Relaxed structures from a DFT study of the 180° domain wall on (11-20) in wurtzite AgI

They can include metastable forms and reference structures, such as a clean host or a free molecule. Learned potentials proposed many of the starting structures, and made any amorphous part.

The unit cell (AgI), relaxed in r2SCAN+rVV10:
{"group": "P6_3mc", "cell": {"a": 4.741, "c": 7.237}, "sites": [["Ag", "2b", "1/3", "2/3", 0.0522], ["I", "2b", "1/3", "2/3", 0.4478]]}

The unit cell (AgI), relaxed in LDA:
{"group": "P6_3mc", "cell": {"a": 4.621, "c": 7.075}, "sites": [["Ag", "2b", "1/3", "2/3", 0.0534], ["I", "2b", "1/3", "2/3", 0.4466]]}

The unit cell (AgI), relaxed in HSE06:
{"group": "P6_3mc", "cell": {"a": 4.82, "c": 7.414}, "sites": [["Ag", "2b", "1/3", "2/3", 0.0549], ["I", "2b", "1/3", "2/3", 0.4451]]}

The unit cell (AgI), relaxed in r2SCAN:
{"group": "P6_3mc", "cell": {"a": 4.79, "c": 7.323}, "sites": [["Ag", "2b", "1/3", "2/3", 0.053], ["I", "2b", "1/3", "2/3", 0.447]]}

The unit cell (AgI), relaxed in PBEsol:
{"group": "P6_3mc", "cell": {"a": 4.698, "c": 7.194}, "sites": [["Ag", "2b", "1/3", "2/3", 0.0536], ["I", "2b", "1/3", "2/3", 0.4464]]}
